Relaxed structures from a DFT study of the reaction O-AlEt2* + H2O + H2O → O-AlEt(OH)* + C2H6 + H2O (co-reactant's ligand exchange; following O-H* + AlEt3 → O-AlEt2* + C2H6; the grafted Al is bonded to one O and one OH of the surface) on α-cristobalite SiO2(101) with 4.9 single silanols per nm²

They can include metastable forms and reference structures, such as a clean host or a free molecule. Learned potentials proposed many of the starting structures, and made any amorphous part.

A slab (AlC4H29O66Si32), relaxed in r2SCAN+rVV10 with the first 40 atoms held:
132
Lattice="12.8567 0 0 -2.0524 12.6918 0 0 0 25" pbc="T T F"
H 7.08 2.814 6
H 3.353 5.987 6
H -0.375 9.16 6
H 8.755 12.333 6
H 1.73 0.184 6.474
H 10.859 3.357 6.474
H 7.132 6.53 6.474
H 3.405 9.703 6.474
O 5.86 1.102 7.332
O 2.133 4.275 7.332
O 11.262 7.448 7.332
O 7.535 10.621 7.332
Si 6.589 2.542 7.355
Si 2.862 5.715 7.355
Si -0.866 8.888 7.355
Si 8.264 12.061 7.355
Si 2.254 0.295 7.843
O 9.267 0.518 7.774
Si 11.383 3.467 7.843
O 5.539 3.691 7.774
Si 7.656 6.64 7.843
O 1.812 6.864 7.774
Si 3.929 9.813 7.843
O 10.941 10.037 7.774
O 0 2.816 7.898
O 9.129 5.989 7.898
O 5.402 9.162 7.898
O 1.675 12.335 7.898
Si 5.232 0.017 8.345
O 2.383 1.84 8.29
Si 1.505 3.19 8.345
O 11.512 5.013 8.29
Si 10.634 6.363 8.345
O 7.785 8.186 8.29
Si 6.907 9.536 8.345
O 4.058 11.358 8.29
O 7.806 2.577 8.414
O 4.078 5.75 8.414
O 0.351 8.923 8.414
O 9.481 12.096 8.414
Si 9.102 1.717 8.849
Si 10.776 11.24 8.841
O 10.407 2.672 8.864
Si 5.378 4.893 8.854
O 6.682 5.847 8.863
Si 1.651 8.068 8.853
O 2.955 9.019 8.863
O -0.774 12.19 8.867
O 5.287 0.644 9.829
O 1.523 3.799 9.843
O 10.651 6.991 9.833
O 6.96 10.17 9.824
O 8.885 1.125 10.334
O 10.544 10.652 10.327
O 5.182 4.336 10.356
O 1.456 7.517 10.359
O 5.533 8.49 11.249
O 1.787 11.664 11.226
Si 4.634 0.381 11.278
O 0.09 2.148 11.299
Si 0.914 3.541 11.314
O 9.283 5.294 11.293
Si 10.023 6.729 11.294
Si 6.315 9.906 11.272
O 3.622 1.591 11.608
O 5.293 11.1 11.615
O -0.093 4.755 11.685
O 8.988 7.913 11.661
Si 11.096 10.832 11.83
Si 9.416 1.294 11.853
Si 5.694 4.515 11.884
Si 1.98 7.723 11.88
O 10.884 0.642 11.998
O -0.298 10.16 11.979
O 7.17 3.886 12.053
O 3.447 7.087 12.066
O 9.555 2.853 12.248
O 5.813 6.072 12.305
O 2.084 9.276 12.307
O -1.636 12.383 12.256
O 5.788 0.367 12.414
Si 12.404 1.055 12.364
O 2.085 3.539 12.426
Si 8.71 4.224 12.376
O 11.218 6.787 12.391
Si 4.988 7.453 12.377
O 7.485 9.919 12.393
Si 1.221 10.654 12.362
O 8.385 0.526 12.833
Si 3.423 2.691 12.785
O 4.663 3.728 12.842
Si -0.319 5.931 12.763
O 0.946 6.926 12.844
Si 8.803 9.075 12.775
O 10.11 10.025 12.834
Si 5.068 12.211 12.77
O 12.547 1.717 13.838
H -0.551 9.24 13.836
O 1.228 11.355 13.79
O 8.85 4.837 13.874
O 5.263 8.08 13.853
H 4.988 8.988 14.035
H 3.224 0.986 14.185
O 3.265 1.95 14.214
O -0.676 5.312 14.24
O 4.892 11.376 14.153
H 9.716 4.755 14.286
O 8.652 8.44 14.271
H -0.18 4.54 14.532
H 7.787 8.066 14.478
H 0.003 1.146 14.554
O -0.289 9.251 14.77
H 4.32 11.713 14.849
H -1.727 11.983 15.022
H 10.092 7.726 15.224
H -0.924 8.594 15.236
H 11.257 6.689 15.325
Al 0.512 10.867 15.343
O 10.94 7.539 15.67
H 1.42 0.422 15.837
C -0.981 12.07 15.828
H 2.924 12.409 16.005
H 2.657 9.797 16.15
C 1.966 10.517 16.61
C 2.71 11.829 16.915
H 10.83 10.706 17.176
C -1.643 11.73 17.171
H 3.657 11.681 17.442
H 10.372 12.384 17.417
H 2.104 12.497 17.533
H 1.652 10.054 17.552
H -0.928 11.803 17.994

A slab (AlC4H29O66Si32), relaxed in r2SCAN+rVV10 with the first 40 atoms held:
132
Lattice="12.8567 0 0 -2.0524 12.6918 0 0 0 25" pbc="T T F"
H 7.08 2.814 6
H 3.353 5.987 6
H -0.375 9.16 6
H 8.755 12.333 6
H 1.73 0.184 6.474
H 10.859 3.357 6.474
H 7.132 6.53 6.474
H 3.405 9.703 6.474
O 5.86 1.102 7.332
O 2.133 4.275 7.332
O 11.262 7.448 7.332
O 7.535 10.621 7.332
Si 6.589 2.542 7.355
Si 2.862 5.715 7.355
Si -0.866 8.888 7.355
Si 8.264 12.061 7.355
Si 2.254 0.295 7.843
O 9.267 0.518 7.774
Si 11.383 3.467 7.843
O 5.539 3.691 7.774
Si 7.656 6.64 7.843
O 1.812 6.864 7.774
Si 3.929 9.813 7.843
O 10.941 10.037 7.774
O 0 2.816 7.898
O 9.129 5.989 7.898
O 5.402 9.162 7.898
O 1.675 12.335 7.898
Si 5.232 0.017 8.345
O 2.383 1.84 8.29
Si 1.505 3.19 8.345
O 11.512 5.013 8.29
Si 10.634 6.363 8.345
O 7.785 8.186 8.29
Si 6.907 9.536 8.345
O 4.058 11.358 8.29
O 7.806 2.577 8.414
O 4.078 5.75 8.414
O 0.351 8.923 8.414
O 9.481 12.096 8.414
Si 9.101 1.72 8.843
Si 10.78 11.239 8.847
O 10.409 2.669 8.866
Si 5.381 4.893 8.851
O 6.681 5.851 8.862
Si 1.648 8.063 8.853
O 2.953 9.016 8.863
O -0.776 12.196 8.866
O 5.24 0.64 9.835
O 1.546 3.815 9.834
O 10.676 7.013 9.821
O 6.931 10.172 9.828
O 8.866 1.136 10.326
O 5.224 4.31 10.349
O 1.44 7.467 10.339
O 10.578 10.668 10.347
O 9.271 5.335 11.246
Si 4.622 0.391 11.307
O 0.136 2.156 11.288
Si 0.917 3.574 11.294
Si 10.044 6.754 11.276
O 5.505 8.527 11.285
Si 6.282 9.944 11.286
O 1.782 11.674 11.308
O -0.111 4.768 11.637
O 9.034 7.962 11.637
O 5.286 11.161 11.632
O 3.618 1.612 11.668
Si 9.424 1.328 11.827
O 10.887 0.649 11.941
Si 5.742 4.537 11.868
Si 1.971 7.67 11.858
Si -1.736 10.861 11.856
O 3.44 7.024 12.025
O 7.212 3.914 12.108
O -0.287 10.213 12.059
O 9.6 2.89 12.203
O 5.852 6.103 12.23
O 2.091 9.226 12.235
Si 12.39 1.085 12.328
O -1.641 12.416 12.296
O 5.809 0.433 12.406
O 2.077 3.582 12.422
Si 8.763 4.265 12.361
O 11.211 6.777 12.394
Si 4.958 7.444 12.366
O 7.47 9.949 12.39
Si 1.257 10.603 12.425
O 8.418 0.585 12.841
Si 3.429 2.772 12.779
O 4.701 3.762 12.835
Si -0.333 5.909 12.767
O 0.952 6.88 12.842
Si 8.783 9.096 12.758
Si 5.088 12.286 12.789
O 10.048 10.127 12.853
O 12.472 1.778 13.805
O 8.997 4.904 13.839
O 5.024 8.053 13.865
O 1.47 11.193 13.875
H 9.909 4.89 14.16
O -0.704 5.213 14.193
H 5.884 8.285 14.228
O 8.498 8.451 14.222
O 3.172 2.14 14.264
O 4.967 11.628 14.26
H -0.226 4.411 14.428
H 8.884 7.593 14.423
H 9.924 11.24 14.373
H 12.051 1.248 14.493
H 4.133 11.191 14.462
H 1.877 0.922 14.848
H 3.94 1.843 14.768
H 0.29 8.6 14.875
H -1.215 9.485 14.995
O 9.987 11.909 15.08
H -1.277 12.478 15.208
O 1.694 0.111 15.364
H 5.189 0.456 15.54
Al 1.083 11.584 15.54
C -0.413 9.035 15.59
H 9.614 11.493 15.863
H -0.857 8.202 16.146
C 4.55 0.029 16.33
C 0.281 10.062 16.499
H 4.083 0.886 16.836
H 3.922 11.147 16.89
H 1.057 9.55 17.083
H -0.428 10.429 17.255
C 3.41 12.004 17.339
H 4.187 12.657 17.747
H 2.833 11.616 18.182

A slab (AlC4H29O66Si32), relaxed in r2SCAN+rVV10 with the first 40 atoms held:
132
Lattice="12.8567 0 0 -2.0524 12.6918 0 0 0 25" pbc="T T F"
H 7.08 2.814 6
H 3.353 5.987 6
H -0.375 9.16 6
H 8.755 12.333 6
H 1.73 0.184 6.474
H 10.859 3.357 6.474
H 7.132 6.53 6.474
H 3.405 9.703 6.474
O 5.86 1.102 7.332
O 2.133 4.275 7.332
O 11.262 7.448 7.332
O 7.535 10.621 7.332
Si 6.589 2.542 7.355
Si 2.862 5.715 7.355
Si -0.866 8.888 7.355
Si 8.264 12.061 7.355
Si 2.254 0.294 7.843
O 9.266 0.518 7.774
Si 11.383 3.467 7.843
O 5.539 3.691 7.774
Si 7.656 6.64 7.843
O 1.812 6.864 7.774
Si 3.929 9.813 7.843
O 10.942 10.037 7.774
O 0 2.816 7.898
O 9.129 5.989 7.898
O 5.402 9.162 7.898
O 1.675 12.335 7.898
Si 5.232 0.017 8.345
O 2.383 1.84 8.29
Si 1.505 3.19 8.345
O 11.512 5.013 8.29
Si 10.634 6.363 8.345
O 7.785 8.186 8.29
Si 6.907 9.536 8.345
O 4.058 11.358 8.29
O 7.806 2.577 8.414
O 4.078 5.75 8.414
O 0.351 8.923 8.414
O 9.48 12.096 8.414
Si 9.104 1.718 8.85
Si 1.65 8.067 8.848
Si 10.777 11.238 8.841
O 10.409 2.672 8.865
Si 5.378 4.893 8.853
O 6.682 5.848 8.864
O 2.955 9.018 8.864
O -0.777 12.193 8.867
O 5.259 0.641 9.838
O 1.527 3.815 9.833
O 10.646 6.995 9.835
O 6.962 10.18 9.82
O 8.911 1.128 10.341
O 1.452 7.481 10.338
O 10.548 10.638 10.32
O 5.194 4.329 10.354
O 5.602 8.453 11.241
Si 4.664 0.359 11.316
O 0.16 2.12 11.307
Si 0.937 3.539 11.303
O 9.349 5.258 11.298
Si 10.074 6.702 11.314
Si 6.357 9.882 11.279
O 1.869 11.621 11.283
O 3.644 1.546 11.715
O -0.113 4.702 11.694
O 9.026 7.854 11.75
O 5.317 11.049 11.666
Si 2.031 7.661 11.838
Si -1.685 10.785 11.801
Si 9.467 1.278 11.853
Si 5.745 4.489 11.87
O -0.224 10.126 11.867
O 10.942 0.629 11.986
O 7.219 3.846 12.011
O 3.504 7.014 11.959
O -1.566 12.341 12.229
Si 12.473 0.998 12.333
O 9.605 2.83 12.28
O 5.872 6.04 12.309
Si 5.022 7.41 12.342
O 2.157 9.203 12.277
O 5.866 0.385 12.408
O 2.125 3.566 12.389
Si 8.748 4.2 12.374
O 11.282 6.744 12.389
O 7.548 9.906 12.371
Si 1.266 10.562 12.366
O 8.458 0.488 12.835
Si 3.44 2.723 12.811
O 4.734 3.693 12.843
Si -0.258 5.892 12.777
O 1.035 6.849 12.826
Si 8.867 9.079 12.793
O 10.174 10.022 12.821
Si 5.118 12.2 12.782
O 5.208 8.044 13.83
O 1.288 11.18 13.815
O -0.173 1.482 13.884
O 8.819 4.819 13.872
H 4.903 8.946 13.988
H -0.273 2.411 14.116
H 9.691 4.986 14.243
O -0.491 5.183 14.232
O 4.924 11.409 14.19
O 3.104 2.154 14.288
O 8.733 8.603 14.348
H 7.9 8.189 14.599
H 3.795 1.735 14.81
H 0.946 0.344 14.869
H 0.786 8.31 14.935
H 4.441 11.834 14.904
H -0.19 5.677 14.999
H -0.87 8.863 15.016
H 4.888 0.416 15.442
H 9.641 10.019 15.398
O -0.824 12.273 15.41
Al 0.876 11.465 15.48
C 0.003 8.619 15.63
H -1.614 11.676 15.564
O 10.089 10.611 16.025
H -0.263 7.741 16.236
C 4.275 0.008 16.266
C 0.479 9.803 16.486
H 10.518 10.018 16.65
H 3.816 0.88 16.75
H 3.653 11.136 16.855
H 1.383 9.498 17.029
H -0.243 10.013 17.289
C 3.166 12.023 17.276
H 3.955 12.687 17.641
H 2.612 11.67 18.148

A slab (AlC4H25O64Si32), relaxed in r2SCAN+rVV10 with the first 40 atoms held:
126
Lattice="12.8567 0 0 -2.0524 12.6918 0 0 0 25" pbc="T T F"
H 7.08 2.814 6
H 3.353 5.987 6
H -0.375 9.16 6
H 8.755 12.333 6
H 1.73 0.184 6.474
H 10.859 3.357 6.474
H 7.132 6.53 6.474
H 3.405 9.703 6.474
O 5.86 1.102 7.332
O 2.133 4.275 7.332
O 11.262 7.448 7.332
O 7.535 10.621 7.332
Si 6.589 2.542 7.355
Si 2.862 5.715 7.355
Si -0.866 8.888 7.355
Si 8.264 12.061 7.355
Si 2.254 0.294 7.843
O 9.266 0.518 7.774
Si 11.383 3.467 7.843
O 5.539 3.691 7.774
Si 7.656 6.64 7.843
O 1.812 6.864 7.774
Si 3.929 9.813 7.843
O 10.942 10.037 7.774
O 0 2.816 7.898
O 9.129 5.989 7.898
O 5.402 9.162 7.898
O 1.675 12.335 7.898
Si 5.232 0.017 8.345
O 2.383 1.84 8.29
Si 1.505 3.19 8.345
O 11.512 5.013 8.29
Si 10.634 6.363 8.345
O 7.785 8.186 8.29
Si 6.907 9.536 8.345
O 4.058 11.358 8.29
O 7.806 2.577 8.414
O 4.078 5.75 8.414
O 0.351 8.923 8.414
O 9.48 12.096 8.414
Si 10.773 11.238 8.846
Si 9.108 1.719 8.854
O 10.408 2.677 8.863
Si 5.378 4.893 8.854
O 6.681 5.848 8.864
Si 1.65 8.066 8.854
O 2.954 9.019 8.864
O -0.774 12.186 8.867
O 5.257 0.627 9.841
O 1.527 3.826 9.827
O 10.672 7.009 9.82
O 6.935 10.177 9.824
O 10.504 10.659 10.328
O 8.942 1.151 10.358
O 5.195 4.332 10.36
O 1.453 7.498 10.354
O 0.138 2.109 11.246
O 9.235 5.315 11.212
O 5.499 8.502 11.238
Si 4.625 0.378 11.305
Si 0.879 3.549 11.274
Si 10.007 6.738 11.257
Si 6.282 9.922 11.271
O 1.777 11.662 11.296
O 3.616 1.597 11.643
O -0.164 4.728 11.633
O 8.973 7.926 11.602
O 5.266 11.123 11.625
Si 11.054 10.812 11.837
Si 9.425 1.354 11.893
Si 5.683 4.535 11.893
Si 1.934 7.686 11.89
O -0.334 10.161 11.93
O 10.898 0.743 12.14
O 7.159 3.927 12.124
O 3.415 7.086 12.104
O 9.539 2.92 12.278
O 5.792 6.097 12.292
O 2.028 9.238 12.322
O -1.655 12.364 12.269
O 5.79 0.395 12.426
Si 12.455 1.073 12.38
O 2.048 3.587 12.392
Si 8.706 4.297 12.365
O 11.168 6.754 12.384
Si 4.953 7.474 12.372
O 7.452 9.927 12.389
Si 1.163 10.608 12.367
O 8.373 0.58 12.836
Si 3.376 2.74 12.762
O 4.644 3.739 12.844
Si -0.379 5.881 12.754
O 0.907 6.855 12.828
Si 8.757 9.047 12.752
O 10.045 10.026 12.835
Si 5.074 12.241 12.788
O -0.151 1.739 13.848
O 8.925 5.014 13.816
O 5.125 8.181 13.834
O 1.188 11.264 13.83
H 0.772 1.756 14.141
O 3.009 2.063 14.2
H 9.825 4.964 14.168
O -0.741 5.196 14.189
H 6.021 8.179 14.197
O 8.427 8.322 14.172
H 4.834 10.573 14.241
O 4.915 11.533 14.235
H 8.713 7.406 14.272
H -0.345 4.34 14.384
H 3.532 1.306 14.484
H -0.818 8.904 14.628
H 0.678 8.308 15.262
Al 0.601 10.807 15.383
C -0.14 9.006 15.488
H 2.144 0.335 16.438
H 11.632 7.549 16.704
C 0.761 12.206 16.732
H 1.77 12.634 16.654
C -0.858 8.576 16.773
H 11.138 9.213 16.987
H -0.199 8.626 17.642
C 0.474 11.805 18.185
H -0.539 11.415 18.301
H 1.156 11.024 18.529
H 0.578 12.648 18.871

A slab (AlC2H21O65Si32), relaxed in r2SCAN+rVV10 with the first 40 atoms held:
121
Lattice="12.8567 0 0 -2.0524 12.6918 0 0 0 25" pbc="T T F"
H 7.08 2.814 6
H 3.353 5.987 6
H -0.375 9.16 6
H 8.755 12.333 6
H 1.73 0.184 6.474
H 10.859 3.357 6.474
H 7.132 6.53 6.474
H 3.405 9.703 6.474
O 5.86 1.102 7.332
O 2.133 4.275 7.332
O 11.262 7.448 7.332
O 7.535 10.621 7.332
Si 6.589 2.542 7.355
Si 2.862 5.715 7.355
Si -0.866 8.888 7.355
Si 8.264 12.061 7.355
Si 2.254 0.295 7.843
O 9.267 0.518 7.774
Si 11.383 3.467 7.843
O 5.539 3.691 7.774
Si 7.656 6.64 7.843
O 1.812 6.864 7.774
Si 3.929 9.813 7.843
O 10.941 10.037 7.774
O 0 2.816 7.898
O 9.129 5.989 7.898
O 5.402 9.162 7.898
O 1.675 12.335 7.898
Si 5.232 0.017 8.345
O 2.383 1.84 8.29
Si 1.505 3.19 8.345
O 11.512 5.013 8.29
Si 10.634 6.363 8.345
O 7.785 8.186 8.29
Si 6.907 9.536 8.345
O 4.058 11.358 8.29
O 7.806 2.577 8.414
O 4.078 5.75 8.414
O 0.351 8.923 8.414
O 9.481 12.096 8.414
Si 1.65 8.063 8.85
Si 9.106 1.719 8.855
O 10.407 2.675 8.865
Si 5.378 4.894 8.855
O 6.681 5.849 8.862
O 2.952 9.02 8.863
Si 10.782 11.236 8.855
O -0.777 12.196 8.862
O 5.218 0.673 9.819
O 1.516 3.833 9.822
O 10.647 7.004 9.824
O 6.94 10.19 9.818
O 1.457 7.459 10.334
O 8.923 1.149 10.364
O 5.196 4.349 10.366
O 10.606 10.652 10.352
O 5.456 8.527 11.203
Si 6.256 9.932 11.246
Si 4.519 0.465 11.258
O 0.039 2.201 11.256
Si 0.836 3.613 11.264
O 9.19 5.352 11.253
Si 9.972 6.772 11.265
O 1.678 11.748 11.256
O 3.556 1.701 11.617
O -0.18 4.834 11.574
O 8.951 7.982 11.589
O 5.226 11.138 11.573
Si 9.389 1.366 11.903
Si 5.646 4.572 11.908
Si 1.919 7.718 11.864
Si 11.072 10.877 11.891
O 3.392 7.113 12.136
O 10.856 0.773 12.188
O 7.115 3.961 12.175
O 2.048 9.29 12.168
O -0.324 10.271 12.18
O -1.685 12.45 12.233
O 5.729 0.471 12.349
O 9.468 2.927 12.288
O 5.774 6.141 12.29
Si 12.415 1.142 12.395
O 1.983 3.653 12.397
Si 8.666 4.324 12.399
O 11.126 6.805 12.397
Si 4.931 7.512 12.362
O 7.396 9.962 12.391
Si 1.232 10.672 12.406
Si -0.4 5.946 12.734
Si 8.729 9.104 12.74
Si 4.984 12.299 12.657
O 8.325 0.549 12.838
Si 3.31 2.806 12.793
O 0.866 6.948 12.825
O 9.993 10.105 12.826
O 4.584 3.81 12.851
O 5.155 8.273 13.797
O 1.599 11.267 13.83
O -0.176 1.797 13.861
O 8.917 5.008 13.857
O 4.561 11.494 14.081
H 0.741 1.763 14.176
O 2.959 2.131 14.207
H 9.829 4.973 14.178
O -0.745 5.217 14.15
H 6.043 8.181 14.171
O 8.374 8.383 14.157
H 4.921 10.593 14.165
H -0.306 4.382 14.344
H 8.756 7.515 14.324
H 3.635 1.563 14.674
Al 2.813 11.601 15.013
O 4.751 0.61 15.367
H 3.385 9.339 15.993
H 5.193 1.005 16.117
C 3.134 10.312 16.436
H 5.197 10.868 16.942
H 2.195 10.136 16.974
C 4.229 10.723 17.433
H 3.986 11.665 17.932
H 4.382 9.979 18.22

A slab (AlC2H21O65Si32), relaxed in r2SCAN+rVV10 with the first 40 atoms held:
121
Lattice="12.8567 0 0 -2.0524 12.6918 0 0 0 25" pbc="T T F"
H 7.08 2.814 6
H 3.353 5.987 6
H -0.375 9.16 6
H 8.755 12.333 6
H 1.73 0.184 6.474
H 10.859 3.357 6.474
H 7.132 6.53 6.474
H 3.405 9.703 6.474
O 5.86 1.102 7.332
O 2.133 4.275 7.332
O 11.262 7.448 7.332
O 7.535 10.621 7.332
Si 6.589 2.542 7.355
Si 2.862 5.715 7.355
Si -0.866 8.888 7.355
Si 8.264 12.061 7.355
Si 2.254 0.295 7.843
O 9.267 0.518 7.774
Si 11.383 3.467 7.843
O 5.539 3.691 7.774
Si 7.656 6.64 7.843
O 1.812 6.864 7.774
Si 3.929 9.813 7.843
O 10.941 10.037 7.774
O 0 2.816 7.898
O 9.129 5.989 7.898
O 5.402 9.162 7.898
O 1.675 12.335 7.898
Si 5.232 0.017 8.345
O 2.383 1.84 8.29
Si 1.505 3.19 8.345
O 11.512 5.013 8.29
Si 10.634 6.363 8.345
O 7.785 8.186 8.29
Si 6.907 9.536 8.345
O 4.058 11.358 8.29
O 7.806 2.577 8.414
O 4.078 5.75 8.414
O 0.351 8.923 8.414
O 9.481 12.096 8.414
Si 1.65 8.063 8.85
Si 9.106 1.719 8.855
O 10.407 2.675 8.865
Si 5.378 4.894 8.855
O 6.681 5.849 8.862
O 2.952 9.02 8.863
Si 10.782 11.236 8.855
O -0.777 12.196 8.862
O 5.219 0.674 9.819
O 1.516 3.833 9.821
O 10.648 7.004 9.824
O 6.937 10.19 9.818
O 1.458 7.458 10.334
O 8.924 1.149 10.363
O 5.196 4.346 10.364
O 10.605 10.653 10.352
O 5.457 8.526 11.205
Si 6.256 9.931 11.247
O 1.679 11.746 11.249
Si 4.519 0.463 11.257
O 0.04 2.2 11.255
Si 0.836 3.613 11.263
O 9.189 5.353 11.252
Si 9.972 6.772 11.265
O 3.554 1.697 11.617
O -0.18 4.833 11.575
O 8.952 7.983 11.589
O 5.225 11.137 11.58
Si 9.391 1.367 11.902
Si 5.646 4.567 11.907
Si 1.92 7.717 11.865
Si 11.073 10.877 11.891
O 3.393 7.112 12.137
O 10.856 0.773 12.188
O 7.116 3.958 12.173
O 2.049 9.289 12.168
O -0.322 10.271 12.178
O -1.685 12.45 12.233
O 9.47 2.928 12.286
O 5.775 6.137 12.286
O 5.728 0.469 12.35
Si 12.417 1.142 12.395
O 1.984 3.653 12.395
Si 8.666 4.323 12.398
O 11.126 6.804 12.398
Si 4.932 7.508 12.362
O 7.397 9.962 12.391
Si 1.233 10.672 12.402
Si -0.4 5.945 12.735
Si 8.731 9.104 12.74
Si 4.985 12.302 12.659
O 8.326 0.552 12.837
Si 3.309 2.803 12.792
O 0.866 6.948 12.825
O 9.994 10.105 12.827
O 4.585 3.805 12.85
O 5.161 8.263 13.799
O 1.602 11.273 13.823
O -0.174 1.798 13.86
O 8.915 5.007 13.857
O 4.564 11.505 14.09
H 0.743 1.765 14.174
O 2.954 2.13 14.206
H 9.827 4.972 14.178
O -0.744 5.216 14.151
H 6.051 8.174 14.167
O 8.375 8.382 14.156
H 4.933 10.609 14.184
H -0.307 4.38 14.343
H 8.759 7.515 14.325
H 3.626 1.557 14.675
Al 2.814 11.597 15.012
O 4.731 0.603 15.376
H 3.704 9.45 16.032
H 5.155 0.996 16.138
H 1.205 9.17 16.147
C 3.076 10.267 16.41
C 1.761 9.672 16.942
H 3.647 10.7 17.241
H 1.102 10.443 17.349
H 1.928 8.939 17.736

A slab (AlC2H21O65Si32), relaxed in r2SCAN+rVV10 with the first 40 atoms held:
121
Lattice="12.8567 0 0 -2.0524 12.6918 0 0 0 25" pbc="T T F"
H 7.08 2.814 6
H 3.353 5.987 6
H -0.375 9.16 6
H 8.755 12.333 6
H 1.73 0.184 6.474
H 10.859 3.357 6.474
H 7.132 6.53 6.474
H 3.405 9.703 6.474
O 5.86 1.102 7.332
O 2.133 4.275 7.332
O 11.262 7.448 7.332
O 7.535 10.621 7.332
Si 6.589 2.542 7.355
Si 2.862 5.715 7.355
Si -0.866 8.888 7.355
Si 8.264 12.061 7.355
Si 2.254 0.294 7.843
O 9.266 0.518 7.774
Si 11.383 3.467 7.843
O 5.539 3.691 7.774
Si 7.656 6.64 7.843
O 1.812 6.864 7.774
Si 3.929 9.813 7.843
O 10.942 10.037 7.774
O 0 2.816 7.898
O 9.129 5.989 7.898
O 5.402 9.162 7.898
O 1.675 12.335 7.898
Si 5.232 0.017 8.345
O 2.383 1.84 8.29
Si 1.505 3.19 8.345
O 11.512 5.013 8.29
Si 10.634 6.363 8.345
O 7.785 8.186 8.29
Si 6.907 9.536 8.345
O 4.058 11.358 8.29
O 7.806 2.577 8.414
O 4.078 5.75 8.414
O 0.351 8.923 8.414
O 9.48 12.096 8.414
Si 9.106 1.718 8.856
O 10.406 2.675 8.866
Si 5.378 4.894 8.856
O 6.681 5.849 8.862
Si 1.65 8.063 8.851
O 2.952 9.021 8.862
Si 10.781 11.237 8.854
O -0.777 12.196 8.862
O 5.221 0.679 9.816
O 1.513 3.832 9.823
O 10.644 7.004 9.825
O 6.938 10.194 9.816
O 1.466 7.464 10.339
O 10.601 10.649 10.348
O 8.925 1.143 10.362
O 5.197 4.345 10.365
O 5.452 8.534 11.201
Si 6.251 9.939 11.243
O 1.667 11.758 11.235
Si 4.514 0.472 11.251
O 0.023 2.217 11.264
Si 0.831 3.623 11.266
O 9.179 5.364 11.261
Si 9.967 6.78 11.267
O 3.554 1.71 11.611
O -0.173 4.853 11.574
O 8.952 7.997 11.589
O 5.22 11.145 11.57
Si 9.386 1.366 11.902
Si 5.644 4.573 11.907
Si 1.921 7.734 11.871
Si 11.069 10.884 11.885
O 10.851 0.775 12.2
O 7.111 3.962 12.182
O 3.392 7.131 12.162
O 2.048 9.308 12.164
O -0.328 10.277 12.174
O -1.686 12.46 12.213
O 5.719 0.472 12.349
O 9.465 2.93 12.273
O 5.772 6.144 12.276
Si 12.411 1.147 12.398
O 1.979 3.656 12.4
Si 8.663 4.325 12.402
O 11.121 6.814 12.4
Si 4.937 7.518 12.364
O 7.391 9.973 12.388
Si 1.226 10.688 12.393
Si -0.4 5.962 12.736
Si 8.726 9.119 12.737
Si 4.976 12.304 12.656
O 8.316 0.555 12.837
Si 3.307 2.81 12.791
O 0.862 6.97 12.829
O 9.99 10.12 12.827
O 4.579 3.816 12.851
O 5.189 8.273 13.797
O 1.589 11.306 13.808
O -0.17 1.784 13.868
O 8.92 4.993 13.865
O 4.55 11.497 14.08
H 0.751 1.758 14.172
O 2.959 2.13 14.203
H 9.835 4.963 14.179
O -0.747 5.234 14.151
H 6.087 8.189 14.151
O 8.362 8.404 14.156
H 4.926 10.605 14.178
H -0.278 4.423 14.371
H 8.787 7.565 14.36
H 3.635 1.563 14.671
Al 2.799 11.599 15.006
H 2.843 8.461 15.068
O 4.751 0.605 15.377
H 1.303 8.99 15.722
C 2.363 8.875 15.958
H 5.187 1 16.131
C 2.995 10.216 16.37
H 4.049 10.059 16.636
H 2.443 8.119 16.743
H 2.529 10.565 17.3
